Relaxed structures: In0.625Ga0.375As/In0.875Al0.125P on InP(001)

Each layer is strained to the substrate's lattice, and an alloy is one quasirandom cell.

A superlattice of the two layers (Al3As24Ga7In38P24), relaxed in r2SCAN:
96
Lattice="8.3226 0 0 0 8.3226 0 0 0 35.1989" pbc="T T T"
In 0.017 0.006 0.697
In 0.02 4.157 0.748
Ga 4.148 4.158 0.716
In 4.144 0.007 0.758
As 2.2 4.159 2.206
As 6.13 4.157 2.151
As 2.063 0.002 2.318
As 6.26 0.004 2.263
In 2.122 2.118 3.835
In 6.205 2.119 3.771
In 2.122 6.205 3.831
In 6.205 6.204 3.763
As 8.295 2.189 5.318
As 8.294 6.134 5.314
As 4.195 2.077 5.433
As 4.196 6.246 5.429
Ga 4.207 -0.001 6.785
Ga 4.196 4.162 6.769
Ga 8.275 4.162 6.752
In 8.274 8.322 6.762
As 2.07 4.162 8.023
As 2.182 0 8.13
As 6.237 4.162 8.199
As 6.136 0 8.308
In 2.11 2.118 9.626
Ga 6.204 2.115 9.628
In 2.11 6.205 9.626
Ga 6.204 6.208 9.628
As 8.219 2.068 11.02
As 8.219 6.255 11.018
As 4.258 2.191 11.126
As 4.258 6.132 11.125
In 4.202 -0.001 12.57
Ga 4.216 4.162 12.587
In 8.286 4.162 12.565
In 8.27 8.322 12.614
As 2.184 4.163 13.97
As 6.153 4.164 14.074
As 2.098 8.321 14.103
As 6.213 8.32 14.208
In 2.132 2.126 15.614
In 2.131 6.197 15.621
In 6.194 2.126 15.694
In 6.194 6.197 15.704
As 0.024 2.104 17.142
As 0.025 6.218 17.155
As 4.137 2.194 17.291
As 4.135 6.128 17.302
In 0.017 0.005 18.684
In 4.146 0.005 18.723
In 0.016 4.155 18.73
Al 4.147 4.156 18.761
P 6.254 0.005 20.137
P 2.178 4.147 20.117
P 6.147 4.155 20.074
P 2.07 0.014 20.182
In 2.096 2.094 21.646
In 6.231 2.093 21.584
In 2.094 6.228 21.592
In 6.23 6.228 21.565
P 4.171 6.244 23.045
P 8.315 6.233 23.023
P 4.191 2.078 23.096
P 8.298 2.087 23.073
In 4.191 4.184 24.522
In 8.296 4.182 24.516
In 4.189 8.3 24.528
In 8.295 8.299 24.524
P 2.08 4.162 25.925
P 2.089 8.322 25.95
P 6.247 4.267 26.026
P 6.233 8.216 26.049
In 2.101 2.094 27.388
In 6.229 2.093 27.386
In 2.098 6.229 27.39
Al 6.231 6.228 27.389
P 8.22 6.253 28.709
P 0.002 2.067 28.806
P 4.27 6.143 28.777
P 4.167 2.178 28.873
Al 4.187 4.183 30.169
In 8.302 4.186 30.188
In 4.187 8.298 30.186
In 8.299 8.295 30.237
P 2.193 4.189 31.493
P 6.132 4.167 31.551
P 2.105 8.303 31.637
P 6.218 8.319 31.697
In 2.126 2.129 33.011
In 6.201 2.128 33.078
In 2.126 6.199 33.058
In 6.199 6.196 33.089
P 0.022 2.106 34.448
P 0.013 6.219 34.469
P 4.141 2.181 34.579
P 4.15 6.145 34.601
